Relaxed structures from a DFT study of interstitial Ni at the Si core of the basal 90° Shockley partial in SiC (P63mc)

They can include metastable forms and reference structures, such as a clean host or a free molecule. Learned potentials proposed many of the starting structures, and made any amorphous part.

The defect in the dipole's cell (C448NiSi448, charge -2), relaxed in r2SCAN:
897
Lattice="19.5527 -20.1928 -1.5565 17.7566 20.1928 1.5522 0 0 12.3107" pbc="T T T"
Si 8.975 -2.389 -0.185
C 8.892 -5.51 -0.064
C 17.59 -17.968 -0.009
Si 19.377 -17.343 -0.006
C 19.462 -15.449 -0.009
Si 15.94 -14.805 -0.011
Si 21.249 -14.82 -0.011
C 15.974 -12.912 -0.012
C 21.29 -12.917 -0.013
Si 14.207 -12.287 -0.012
Si 19.516 -12.287 -0.011
Si 24.859 -12.297 -0.021
C 14.206 -10.41 -0.014
C 19.525 -10.395 -0.011
C 24.872 -10.387 -0.015
Si 12.43 -9.801 -0.016
Si 17.744 -9.768 -0.011
Si 23.09 -9.743 -0.013
Si 28.439 -9.746 -0.018
C 12.411 -7.925 -0.021
C 17.721 -7.876 -0.01
C 23.081 -7.835 -0.01
C 28.452 -7.819 -0.012
Si 8.886 -7.362 -0.037
Si 14.17 -7.29 -0.013
Si 19.491 -7.238 -0.009
Si 24.866 -7.179 -0.01
Si 30.248 -7.198 -0.02
C 14.124 -5.412 -0.01
C 19.432 -5.35 -0.007
C 24.836 -5.276 -0.005
C 30.281 -5.286 -0.024
Si 10.645 -4.893 -0.021
Si 5.418 -4.817 -0.022
Si 15.868 -4.752 -0.007
Si 21.201 -4.698 -0.008
Si 32.103 -4.688 -0.013
Si 26.63 -4.597 0.021
C 10.651 -3.06 -0.01
C 5.503 -2.929 -0.019
C 15.754 -2.861 0.001
C 21.071 -2.809 -0.007
C 32.198 -2.787 -0.016
Si 13.977 -2.257 0.003
Si 3.805 -2.239 0.011
Si 19.25 -2.196 -0.003
Si 24.635 -2.101 0.016
Si 30.4 -2.101 -0.026
C 13.766 -0.369 0.027
C 19.01 -0.314 -0.001
C 24.231 -0.255 -0.023
C 36.036 -0.305 0.005
C 26.569 -2.675 0.069
C 4.069 -0.345 0.073
Si 5.94 0.245 0.123
Si 11.98 0.228 0.07
Si 27.167 0.544 0.279
Si 9.402 0.204 1.201
C 8.077 -3.032 1.363
C 8.964 2.097 1.413
C 20.245 -17.98 1.534
C 22.128 -15.462 1.529
C 16.81 -15.441 1.528
Si 18.586 -14.812 1.528
Si 23.925 -14.843 1.521
C 13.328 -12.898 1.527
C 18.627 -12.915 1.527
C 23.96 -12.93 1.521
Si 16.857 -12.29 1.527
Si 22.184 -12.286 1.525
C 11.552 -10.42 1.523
C 16.861 -10.405 1.526
C 22.197 -10.386 1.527
C 27.546 -10.399 1.52
Si 9.775 -9.819 1.52
Si 15.085 -9.785 1.525
Si 20.413 -9.757 1.528
Si 25.768 -9.736 1.524
C 9.767 -7.951 1.509
C 15.062 -7.9 1.524
C 20.395 -7.858 1.53
C 25.772 -7.816 1.529
Si 11.53 -7.334 1.523
Si 16.823 -7.26 1.528
Si 22.174 -7.212 1.53
Si 27.56 -7.163 1.534
C 6.264 -5.461 1.514
C 11.507 -5.471 1.527
C 16.764 -5.376 1.531
C 22.121 -5.322 1.533
C 27.571 -5.244 1.545
Si 8.035 -4.882 1.456
Si 13.239 -4.792 1.528
Si 18.519 -4.726 1.53
Si 23.903 -4.652 1.536
Si 29.405 -4.647 1.532
C 2.909 -2.873 1.541
C 13.159 -2.901 1.541
C 18.384 -2.835 1.529
C 23.782 -2.771 1.549
C 29.488 -2.754 1.532
Si 6.38 -2.36 1.526
Si 11.392 -2.314 1.525
Si 16.591 -2.218 1.538
Si 21.93 -2.163 1.537
Si 33.158 -2.179 1.522
C 21.633 -0.289 1.524
C 33.375 -0.286 1.516
Si 19.858 0.326 1.534
Si 35.173 0.332 1.533
Si 29.908 0.388 1.54
Si 25.101 0.512 1.485
C 14.368 2.178 1.549
C 19.704 2.222 1.539
C 30.089 2.279 1.549
Si 5.188 2.802 1.544
Si 10.748 2.76 1.515
Si 16.141 2.821 1.544
Si 21.457 2.859 1.539
Si 31.856 2.88 1.543
C 5.254 4.703 1.535
C 10.685 4.662 1.53
C 16.06 4.713 1.54
C 21.386 4.749 1.539
C 31.926 4.77 1.542
Si 7.06 5.316 1.508
Si 12.467 5.318 1.538
Si 17.834 5.354 1.54
Si 23.142 5.399 1.54
Si 28.428 5.438 1.549
C 7.082 7.238 1.525
C 12.444 7.228 1.539
C 17.797 7.25 1.54
C 23.116 7.282 1.538
C 28.43 7.311 1.542
Si 10.657 7.86 1.536
Si 16.015 7.868 1.541
Si 21.343 7.883 1.539
Si 26.652 7.903 1.542
C 10.663 9.775 1.539
C 16.013 9.762 1.542
C 21.332 9.763 1.539
C 26.647 9.768 1.533
Si 14.237 10.4 1.542
Si 19.564 10.392 1.541
Si 24.871 10.373 1.536
C 24.87 12.244 1.532
C 14.267 12.303 1.544
C 19.582 12.283 1.543
Si 16.054 12.926 1.545
Si 21.356 12.894 1.54
C 16.12 14.818 1.548
C 21.402 14.777 1.542
Si 17.911 15.447 1.549
Si 27.678 -2.062 1.574
C 11.147 -0.423 1.591
C 1.366 -0.317 1.554
C 16.36 -0.332 1.557
C 28.161 -0.223 1.618
Si 3.166 0.304 1.569
Si 14.551 0.283 1.582
C 3.364 2.197 1.552
C 24.906 2.381 1.551
Si 26.652 3.003 1.578
C 26.658 4.859 1.555
C 18.035 17.343 1.556
Si 16.288 17.992 1.554
C 6.751 -0.523 1.758
C 8.28 -0.529 2.473
Si 8.811 -2.361 2.906
Si 8.886 -7.349 3.043
C 8.881 -5.486 3.019
Si 10.619 -4.838 3.048
C 30.79 -0.26 3.05
C 24.232 -0.246 2.995
Si 7.942 2.724 2.972
C 7.956 4.647 3.026
C 17.59 -17.968 3.066
Si 19.376 -17.342 3.07
C 19.461 -15.448 3.067
Si 15.943 -14.803 3.067
Si 21.247 -14.818 3.066
C 15.976 -12.912 3.066
C 21.288 -12.916 3.064
Si 14.208 -12.29 3.066
Si 19.514 -12.287 3.065
Si 24.861 -12.298 3.057
C 14.208 -10.413 3.064
C 19.523 -10.396 3.065
C 24.875 -10.386 3.063
Si 12.433 -9.806 3.062
Si 17.743 -9.77 3.065
Si 23.093 -9.74 3.065
Si 28.44 -9.747 3.061
C 12.418 -7.935 3.057
C 17.718 -7.878 3.066
C 23.087 -7.83 3.068
C 28.457 -7.824 3.068
Si 14.172 -7.291 3.061
Si 19.488 -7.241 3.068
Si 24.875 -7.167 3.069
Si 30.256 -7.212 3.065
C 14.128 -5.412 3.063
C 19.424 -5.354 3.07
C 24.852 -5.254 3.073
C 30.304 -5.316 3.065
Si 5.419 -4.822 3.064
Si 15.868 -4.75 3.07
Si 21.189 -4.702 3.067
Si 32.121 -4.705 3.066
Si 26.662 -4.556 3.09
C 5.508 -2.943 3.072
C 10.575 -2.942 3.056
C 15.755 -2.856 3.077
C 21.027 -2.815 3.051
C 32.256 -2.813 3.061
C 26.657 -2.596 3.109
Si 13.97 -2.25 3.085
Si 3.799 -2.249 3.081
Si 19.229 -2.195 3.064
Si 24.671 -2.066 3.089
Si 30.488 -2.142 3.062
C 13.681 -0.368 3.14
C 3.985 -0.349 3.111
C 19 -0.313 3.067
C 36.029 -0.305 3.077
Si 5.773 0.242 3.146
Si 0.522 0.32 3.094
Si 17.218 0.311 3.083
Si 22.477 0.349 3.061
Si 32.553 0.348 3.065
C 6.074 2.134 3.067
C 11.654 2.12 3.085
C 17.05 2.205 3.08
C 22.326 2.249 3.081
C 32.712 2.242 3.079
C 27.519 2.396 3.102
Si 2.496 2.834 3.093
Si 13.444 2.783 3.088
Si 18.809 2.843 3.076
Si 24.052 2.93 3.091
Si 29.263 2.937 3.09
Si 34.485 2.86 3.08
C 13.372 4.682 3.079
C 18.731 4.732 3.077
C 24.018 4.808 3.087
C 29.304 4.817 3.084
Si 9.759 5.285 3.064
Si 15.154 5.335 3.08
Si 20.496 5.372 3.076
Si 25.777 5.439 3.094
Si 31.065 5.412 3.082
C 9.761 7.213 3.074
C 15.123 7.238 3.08
C 20.461 7.263 3.077
C 25.768 7.309 3.083
Si 7.982 7.875 3.068
Si 13.336 7.861 3.08
Si 18.685 7.875 3.079
Si 23.993 7.894 3.08
Si 29.312 7.905 3.08
C 13.339 9.764 3.081
C 18.677 9.763 3.08
C 23.985 9.764 3.076
Si 11.562 10.42 3.077
Si 16.905 10.396 3.081
Si 22.216 10.384 3.078
C 11.586 12.335 3.076
C 16.931 12.293 3.083
C 22.223 12.266 3.078
Si 13.382 12.948 3.079
Si 18.71 12.914 3.083
Si 23.996 12.861 3.071
C 13.441 14.843 3.078
C 18.771 14.804 3.086
Si 20.553 15.424 3.084
Si 15.246 15.464 3.084
C 15.369 17.362 3.084
Si 18.934 17.978 3.095
Si 11.811 0.219 3.186
Si 27.315 0.52 3.19
Si 8.341 0.214 4.293
C 8.062 -3.011 4.496
C 23.676 -2.792 4.547
Si 25.159 0.435 4.469
C 8.795 2.084 4.503
C 20.245 -17.977 4.608
C 22.127 -15.46 4.603
C 16.813 -15.44 4.606
Si 18.589 -14.811 4.606
Si 23.925 -14.84 4.596
C 13.327 -12.899 4.605
C 18.628 -12.915 4.605
C 23.96 -12.929 4.596
Si 16.858 -12.289 4.604
Si 22.184 -12.285 4.602
C 11.552 -10.421 4.6
C 16.861 -10.404 4.604
C 22.197 -10.384 4.604
C 27.546 -10.399 4.598
Si 9.776 -9.82 4.595
Si 15.085 -9.783 4.602
Si 20.412 -9.758 4.605
Si 25.769 -9.731 4.602
C 9.768 -7.953 4.581
C 15.061 -7.897 4.602
C 20.391 -7.862 4.606
C 25.776 -7.807 4.607
Si 11.529 -7.331 4.587
Si 16.822 -7.26 4.605
Si 22.17 -7.216 4.607
Si 27.564 -7.151 4.608
C 6.264 -5.468 4.596
C 11.507 -5.465 4.581
C 16.763 -5.375 4.608
C 22.11 -5.331 4.607
C 27.583 -5.23 4.614
Si 8.026 -4.874 4.555
Si 13.246 -4.803 4.603
Si 18.517 -4.726 4.609
Si 23.886 -4.659 4.6
Si 29.421 -4.638 4.606
C 2.91 -2.868 4.621
C 13.175 -2.922 4.613
C 18.386 -2.834 4.611
C 29.561 -2.752 4.587
Si 11.412 -2.367 4.625
Si 6.384 -2.301 4.608
Si 16.594 -2.217 4.616
Si 21.863 -2.159 4.58
Si 33.174 -2.185 4.609
Si 27.765 -2.008 4.639
C 1.379 -0.318 4.643
C 16.377 -0.331 4.623
C 21.597 -0.286 4.588
C 33.398 -0.291 4.607
Si 14.578 0.286 4.64
Si 19.834 0.33 4.605
Si 35.182 0.331 4.616
Si 29.985 0.395 4.602
C 3.378 2.191 4.635
C 14.384 2.18 4.622
C 19.691 2.226 4.616
C 24.93 2.326 4.612
C 30.111 2.288 4.624
Si 10.679 2.688 4.598
Si 5.208 2.787 4.628
Si 16.149 2.824 4.62
Si 21.441 2.87 4.613
Si 31.867 2.885 4.62
Si 26.659 2.973 4.639
C 10.653 4.623 4.609
C 5.261 4.693 4.615
C 16.064 4.714 4.618
C 21.38 4.757 4.616
C 26.661 4.84 4.633
C 31.932 4.773 4.62
Si 7.067 5.303 4.587
Si 12.451 5.298 4.615
Si 17.836 5.355 4.617
Si 23.139 5.403 4.623
Si 28.428 5.43 4.622
C 7.085 7.231 4.603
C 12.437 7.217 4.616
C 17.799 7.251 4.618
C 23.114 7.284 4.62
C 28.429 7.305 4.618
Si 10.656 7.861 4.613
Si 16.016 7.869 4.618
Si 21.341 7.883 4.618
Si 26.652 7.899 4.621
C 10.664 9.775 4.616
C 16.013 9.763 4.619
C 21.331 9.763 4.617
C 26.646 9.765 4.612
Si 14.237 10.402 4.619
Si 19.563 10.392 4.619
Si 24.872 10.374 4.614
C 24.871 12.248 4.61
C 14.266 12.306 4.62
C 19.58 12.283 4.621
Si 16.053 12.927 4.621
Si 21.354 12.893 4.619
C 16.118 14.82 4.623
C 21.4 14.775 4.621
Si 17.91 15.448 4.625
C 18.032 17.346 4.632
Si 16.283 17.991 4.629
C 6.599 -0.403 4.688
C 28.265 -0.16 4.663
Si 3.192 0.299 4.668
C 11.017 -0.537 4.835
C 9.479 -0.557 5.513
Si 8.975 -2.39 5.971
C 17.6 -17.966 6.145
Si 19.383 -17.341 6.148
C 19.465 -15.447 6.145
Si 15.946 -14.8 6.145
Si 21.251 -14.819 6.144
C 15.977 -12.909 6.144
C 21.29 -12.916 6.141
Si 14.209 -12.284 6.141
Si 19.516 -12.287 6.142
Si 24.859 -12.295 6.134
C 14.207 -10.409 6.141
C 19.523 -10.397 6.143
C 24.873 -10.384 6.139
Si 12.43 -9.801 6.138
Si 17.743 -9.769 6.142
Si 23.094 -9.737 6.142
Si 28.441 -9.745 6.138
C 12.412 -7.924 6.134
C 17.717 -7.877 6.144
C 23.088 -7.826 6.144
C 28.458 -7.822 6.143
Si 8.886 -7.361 6.118
Si 14.17 -7.289 6.142
Si 19.487 -7.241 6.145
Si 24.877 -7.152 6.144
Si 30.256 -7.208 6.145
C 8.892 -5.51 6.091
C 14.125 -5.411 6.146
C 19.423 -5.354 6.147
C 30.305 -5.31 6.149
C 24.852 -5.226 6.145
Si 10.646 -4.893 6.135
Si 5.418 -4.817 6.133
Si 15.869 -4.751 6.149
Si 21.188 -4.704 6.146
Si 32.123 -4.703 6.15
C 10.652 -3.06 6.145
C 5.502 -2.929 6.136
C 21.04 -2.811 6.146
Si 24.229 -2.085 6.14
Ni 25.889 -0.893 6.12
C 30.798 -0.255 6.15
C 24.085 -0.201 6.09
Si 22.412 0.387 6.124
C 11.68 2.121 6.141
Si 7.954 2.728 6.09
Si 24.057 2.898 6.148
C 7.96 4.65 6.125
Si 9.76 5.289 6.143
Si 7.982 7.876 6.145
Si 26.688 -4.511 6.155
C 15.76 -2.86 6.157
C 32.257 -2.811 6.153
C 26.934 -2.628 6.172
Si 13.98 -2.256 6.159
Si 3.804 -2.239 6.166
Si 19.232 -2.193 6.152
Si 30.486 -2.142 6.151
C 13.769 -0.368 6.183
C 4.067 -0.345 6.228
C 19.003 -0.31 6.16
C 36.038 -0.306 6.153
Si 11.982 0.228 6.225
Si 0.517 0.322 6.169
Si 17.209 0.31 6.17
Si 32.569 0.349 6.155
C 6.104 2.143 6.183
C 17.046 2.205 6.163
C 32.72 2.244 6.159
C 22.304 2.27 6.153
C 27.521 2.374 6.189
Si 2.494 2.837 6.167
Si 13.457 2.795 6.153
Si 18.807 2.842 6.159
Si 29.272 2.932 6.166
Si 34.492 2.861 6.159
C 13.377 4.689 6.155
C 18.73 4.731 6.158
C 24.022 4.786 6.158
C 29.303 4.811 6.161
Si 15.157 5.338 6.156
Si 20.495 5.371 6.158
Si 25.78 5.423 6.17
Si 31.066 5.411 6.158
C 9.761 7.216 6.151
C 15.124 7.239 6.156
C 20.46 7.261 6.157
C 25.768 7.299 6.161
Si 13.337 7.86 6.154
Si 18.684 7.875 6.158
Si 23.995 7.891 6.158
Si 29.312 7.905 6.155
C 13.341 9.763 6.157
C 18.677 9.763 6.158
C 23.987 9.763 6.154
Si 11.564 10.417 6.157
Si 16.905 10.396 6.159
Si 22.216 10.383 6.156
C 11.591 12.327 6.161
C 16.93 12.294 6.161
C 22.224 12.264 6.156
Si 13.384 12.944 6.161
Si 18.71 12.915 6.16
Si 23.997 12.858 6.151
C 13.448 14.838 6.164
C 18.77 14.805 6.163
Si 20.553 15.427 6.162
Si 15.25 15.461 6.165
C 15.38 17.357 6.169
Si 18.934 17.978 6.175
Si 5.939 0.245 6.278
Si 27.469 0.512 6.256
Si 9.403 0.204 7.356
C 8.076 -3.031 7.518
Si 8.034 -4.882 7.611
Si 25.026 0.441 7.63
C 8.965 2.097 7.568
C 20.248 -17.978 7.691
C 22.129 -15.461 7.685
C 16.818 -15.434 7.683
Si 18.592 -14.808 7.683
Si 23.926 -14.842 7.676
C 13.33 -12.889 7.681
C 18.63 -12.912 7.682
C 23.96 -12.93 7.675
Si 16.861 -12.285 7.681
Si 22.185 -12.286 7.679
C 11.551 -10.42 7.678
C 16.862 -10.402 7.681
C 22.197 -10.385 7.68
C 27.546 -10.397 7.675
Si 9.775 -9.818 7.674
Si 15.085 -9.783 7.68
Si 20.411 -9.759 7.682
Si 25.768 -9.732 7.677
C 9.767 -7.95 7.663
C 15.061 -7.899 7.68
C 20.39 -7.863 7.683
C 25.774 -7.809 7.68
Si 11.53 -7.333 7.679
Si 16.822 -7.26 7.683
Si 22.167 -7.219 7.683
Si 27.564 -7.154 7.681
C 6.264 -5.461 7.669
C 11.508 -5.47 7.683
C 16.764 -5.375 7.687
C 22.106 -5.335 7.685
C 27.581 -5.24 7.687
Si 13.24 -4.792 7.684
Si 18.518 -4.726 7.688
Si 23.88 -4.668 7.687
Si 29.418 -4.634 7.691
C 2.908 -2.873 7.697
C 13.161 -2.9 7.696
C 18.387 -2.834 7.695
C 23.665 -2.799 7.731
C 29.554 -2.748 7.716
Si 6.38 -2.36 7.681
Si 11.393 -2.314 7.68
Si 16.592 -2.217 7.7
Si 21.861 -2.163 7.708
Si 33.174 -2.181 7.697
Si 27.75 -2.026 7.73
C 11.148 -0.423 7.746
C 1.365 -0.317 7.709
C 16.362 -0.332 7.718
C 21.623 -0.283 7.693
C 33.427 -0.289 7.686
Si 3.165 0.304 7.724
Si 14.552 0.283 7.74
Si 19.849 0.33 7.703
Si 35.201 0.332 7.694
Si 30.013 0.39 7.704
C 3.364 2.197 7.707
C 14.368 2.178 7.706
C 19.699 2.225 7.699
C 24.93 2.323 7.692
C 30.113 2.292 7.709
Si 5.188 2.802 7.699
Si 10.748 2.76 7.67
Si 16.141 2.821 7.702
Si 21.449 2.869 7.696
Si 26.67 2.944 7.728
Si 31.875 2.888 7.7
C 5.254 4.704 7.69
C 10.686 4.663 7.685
C 16.06 4.713 7.697
C 21.383 4.754 7.7
C 26.664 4.821 7.713
C 31.934 4.777 7.698
Si 7.06 5.317 7.663
Si 12.467 5.318 7.694
Si 17.833 5.354 7.697
Si 23.144 5.39 7.698
Si 28.424 5.436 7.695
C 7.082 7.239 7.681
C 12.445 7.228 7.695
C 17.797 7.25 7.696
C 23.117 7.275 7.697
C 28.427 7.308 7.693
Si 10.657 7.861 7.692
Si 16.015 7.868 7.697
Si 21.343 7.88 7.696
Si 26.651 7.901 7.695
C 10.665 9.776 7.696
C 16.013 9.762 7.698
C 21.333 9.761 7.695
C 26.647 9.767 7.689
Si 14.237 10.401 7.698
Si 19.564 10.391 7.697
Si 24.871 10.373 7.691
C 24.87 12.244 7.688
C 14.266 12.304 7.702
C 19.581 12.283 7.698
Si 16.053 12.926 7.701
Si 21.355 12.893 7.696
C 16.118 14.818 7.705
C 21.401 14.777 7.697
Si 17.91 15.447 7.705
C 18.034 17.343 7.712
Si 16.287 17.991 7.711
C 6.75 -0.523 7.913
C 28.255 -0.177 7.852
C 8.28 -0.529 8.628
Si 8.811 -2.361 9.061
Si 7.942 2.724 9.127
C 17.594 -17.965 9.226
Si 19.379 -17.34 9.227
C 19.463 -15.446 9.223
Si 15.954 -14.788 9.222
Si 21.248 -14.817 9.222
C 15.982 -12.901 9.222
C 21.289 -12.915 9.219
Si 14.211 -12.286 9.222
Si 19.516 -12.286 9.222
Si 24.861 -12.298 9.212
C 14.209 -10.411 9.22
C 19.524 -10.395 9.222
C 24.874 -10.386 9.216
Si 12.433 -9.805 9.217
Si 17.743 -9.769 9.222
Si 23.09 -9.743 9.22
Si 28.439 -9.744 9.216
C 12.418 -7.934 9.213
C 17.718 -7.877 9.222
C 23.082 -7.836 9.221
C 28.454 -7.817 9.224
Si 8.886 -7.348 9.198
Si 14.172 -7.291 9.217
Si 19.488 -7.241 9.223
Si 24.868 -7.177 9.22
Si 30.249 -7.197 9.23
C 8.881 -5.486 9.174
C 14.128 -5.413 9.219
C 19.425 -5.354 9.226
C 24.837 -5.272 9.219
C 30.29 -5.288 9.243
Si 5.419 -4.822 9.219
Si 10.619 -4.838 9.203
Si 15.868 -4.75 9.226
Si 21.19 -4.702 9.227
Si 32.115 -4.696 9.233
Si 26.638 -4.587 9.207
C 5.508 -2.943 9.227
C 10.574 -2.941 9.21
C 15.755 -2.857 9.235
C 21.032 -2.814 9.246
C 32.241 -2.805 9.247
C 26.583 -2.665 9.189
Si 13.97 -2.25 9.241
Si 3.799 -2.249 9.236
Si 19.232 -2.196 9.241
Si 24.668 -2.098 9.178
Si 30.47 -2.107 9.239
C 19.005 -0.314 9.238
C 36.04 -0.304 9.244
C 24.291 -0.245 9.21
C 30.876 -0.246 9.212
Si 17.221 0.31 9.246
Si 22.494 0.353 9.218
Si 32.605 0.357 9.229
C 6.073 2.134 9.222
C 11.653 2.12 9.241
C 17.052 2.205 9.239
C 22.338 2.247 9.232
C 32.733 2.254 9.236
Si 2.498 2.835 9.249
Si 13.444 2.783 9.245
Si 18.811 2.842 9.236
Si 24.075 2.898 9.237
Si 34.5 2.868 9.235
Si 29.289 2.989 9.242
C 7.956 4.647 9.181
C 13.372 4.682 9.235
C 18.731 4.731 9.236
C 24.029 4.782 9.241
C 29.307 4.846 9.232
Si 9.759 5.286 9.219
Si 15.153 5.335 9.237
Si 20.495 5.371 9.236
Si 25.783 5.426 9.243
Si 31.075 5.427 9.235
C 9.76 7.214 9.229
C 15.122 7.238 9.236
C 20.46 7.261 9.235
C 25.77 7.3 9.236
Si 7.982 7.876 9.223
Si 13.336 7.861 9.236
Si 18.684 7.875 9.235
Si 23.996 7.891 9.234
Si 29.311 7.905 9.232
C 13.339 9.765 9.238
C 18.677 9.763 9.235
C 23.987 9.762 9.231
Si 11.562 10.421 9.238
Si 16.905 10.396 9.237
Si 22.217 10.383 9.233
C 11.587 12.336 9.245
C 16.931 12.293 9.239
C 22.224 12.265 9.233
Si 13.383 12.947 9.243
Si 18.71 12.914 9.238
Si 23.996 12.861 9.226
C 13.444 14.841 9.249
C 18.77 14.804 9.242
Si 20.553 15.424 9.239
Si 15.249 15.462 9.247
C 13.68 -0.368 9.296
C 3.984 -0.349 9.266
Si 5.773 0.242 9.301
Si 11.81 0.219 9.342
Si 0.528 0.321 9.255
C 27.541 2.382 9.287
C 15.379 17.357 9.253
Si 18.933 17.978 9.252
Si 27.886 0.565 9.537
Si 8.341 0.214 10.448
Si 29.976 0.531 10.645
Si 9.775 -9.819 10.749
C 9.767 -7.953 10.736
Si 11.529 -7.331 10.743
C 11.506 -5.465 10.736
Si 8.026 -4.873 10.71
C 8.062 -3.011 10.651
C 8.795 2.084 10.658
Si 7.067 5.303 10.743
C 20.244 -17.977 10.766
C 22.127 -15.459 10.759
C 16.813 -15.438 10.762
Si 18.589 -14.811 10.763
Si 23.925 -14.841 10.752
C 13.326 -12.897 10.76
C 18.629 -12.914 10.761
C 23.96 -12.929 10.751
Si 16.859 -12.286 10.762
Si 22.184 -12.287 10.757
C 11.552 -10.42 10.756
C 16.862 -10.402 10.762
C 22.196 -10.388 10.759
C 27.545 -10.399 10.752
Si 15.085 -9.782 10.759
Si 20.413 -9.757 10.76
Si 25.767 -9.736 10.756
C 15.061 -7.897 10.759
C 20.395 -7.858 10.761
C 25.769 -7.816 10.76
Si 16.823 -7.26 10.761
Si 22.174 -7.212 10.761
Si 27.555 -7.157 10.762
C 6.264 -5.467 10.751
C 16.764 -5.376 10.765
C 22.123 -5.32 10.763
C 27.547 -5.23 10.769
Si 13.245 -4.804 10.758
Si 18.519 -4.726 10.767
Si 23.907 -4.652 10.761
Si 29.357 -4.59 10.761
C 2.913 -2.868 10.777
C 13.173 -2.923 10.768
C 18.385 -2.836 10.776
C 23.8 -2.762 10.753
C 29.366 -2.624 10.759
Si 11.411 -2.367 10.78
Si 6.384 -2.3 10.763
Si 16.593 -2.219 10.776
Si 21.936 -2.165 10.763
Si 33.167 -2.176 10.773
Si 27.371 -2.048 10.796
C 6.599 -0.402 10.843
C 1.382 -0.317 10.803
C 16.375 -0.333 10.781
C 21.645 -0.291 10.756
C 33.404 -0.285 10.781
Si 3.194 0.3 10.825
Si 14.577 0.285 10.796
Si 19.861 0.324 10.768
Si 35.187 0.335 10.783
Si 25.083 0.376 10.762
C 3.378 2.192 10.791
C 14.384 2.18 10.778
C 19.704 2.221 10.772
C 24.953 2.28 10.778
C 30.152 2.388 10.776
Si 10.679 2.688 10.753
Si 5.208 2.788 10.783
Si 16.149 2.824 10.776
Si 21.456 2.859 10.771
Si 31.9 2.927 10.775
Si 26.668 2.968 10.806
C 10.653 4.623 10.764
C 5.261 4.694 10.77
C 16.064 4.714 10.774
C 21.386 4.748 10.772
C 26.659 4.833 10.789
C 31.949 4.804 10.773
Si 12.45 5.299 10.771
Si 17.835 5.355 10.774
Si 23.142 5.399 10.772
Si 28.426 5.435 10.78
C 7.085 7.231 10.758
C 12.436 7.217 10.772
C 17.798 7.251 10.774
C 23.115 7.28 10.771
C 28.428 7.308 10.774
Si 10.655 7.861 10.769
Si 16.016 7.869 10.774
Si 21.342 7.882 10.773
Si 26.651 7.902 10.773
C 10.663 9.776 10.773
C 16.014 9.762 10.775
C 21.332 9.762 10.772
C 26.646 9.767 10.765
Si 14.238 10.403 10.776
Si 19.564 10.391 10.774
Si 24.872 10.376 10.768
C 24.871 12.249 10.764
C 14.267 12.306 10.78
C 19.581 12.282 10.776
Si 16.054 12.927 10.779
Si 21.355 12.893 10.774
C 16.12 14.819 10.784
C 21.401 14.775 10.776
Si 17.912 15.448 10.783
C 18.036 17.345 10.791
Si 16.288 17.992 10.792
C 26.872 -0.224 10.876
C 11.016 -0.537 10.991
C 9.478 -0.557 11.669
Si 7.954 2.728 12.246
C 30.679 -0.216 12.255
Si 0.517 0.323 12.329
Si 17.214 0.308 12.322
Si 22.478 0.344 12.3
Si 32.512 0.362 12.289
C 6.104 2.143 12.339
C 11.68 2.121 12.296
C 17.051 2.204 12.317
C 22.334 2.245 12.307
C 32.713 2.251 12.314
Si 2.493 2.837 12.324
Si 13.456 2.795 12.308
Si 18.813 2.839 12.313
Si 24.065 2.915 12.309
Si 29.268 2.938 12.323
Si 34.489 2.862 12.316
C 7.959 4.65 12.28
C 13.376 4.689 12.31
C 18.732 4.729 12.312
C 24.024 4.795 12.306
C 29.297 4.816 12.319
Si 9.759 5.289 12.299
Si 15.156 5.339 12.311
Si 20.497 5.368 12.311
Si 25.779 5.438 12.321
Si 31.065 5.414 12.314
C 9.761 7.215 12.306
C 15.123 7.24 12.312
C 20.462 7.26 12.311
C 25.768 7.308 12.313
Si 7.982 7.875 12.3
Si 13.336 7.861 12.31
Si 18.685 7.874 12.312
Si 23.994 7.895 12.31
Si 29.311 7.906 12.313
C 13.339 9.764 12.312
C 18.678 9.762 12.313
C 23.986 9.765 12.307
Si 11.562 10.419 12.312
Si 16.906 10.396 12.314
Si 22.216 10.384 12.311
C 11.588 12.332 12.317
C 16.932 12.293 12.317
C 22.224 12.265 12.311
Si 13.383 12.948 12.319
Si 18.711 12.915 12.316
Si 23.997 12.859 12.306
C 13.443 14.843 12.324
C 18.772 14.805 12.319
Si 20.554 15.427 12.318
Si 15.248 15.464 12.323
C 15.374 17.36 12.33
Si 18.937 17.979 12.332
C 27.511 2.371 12.352
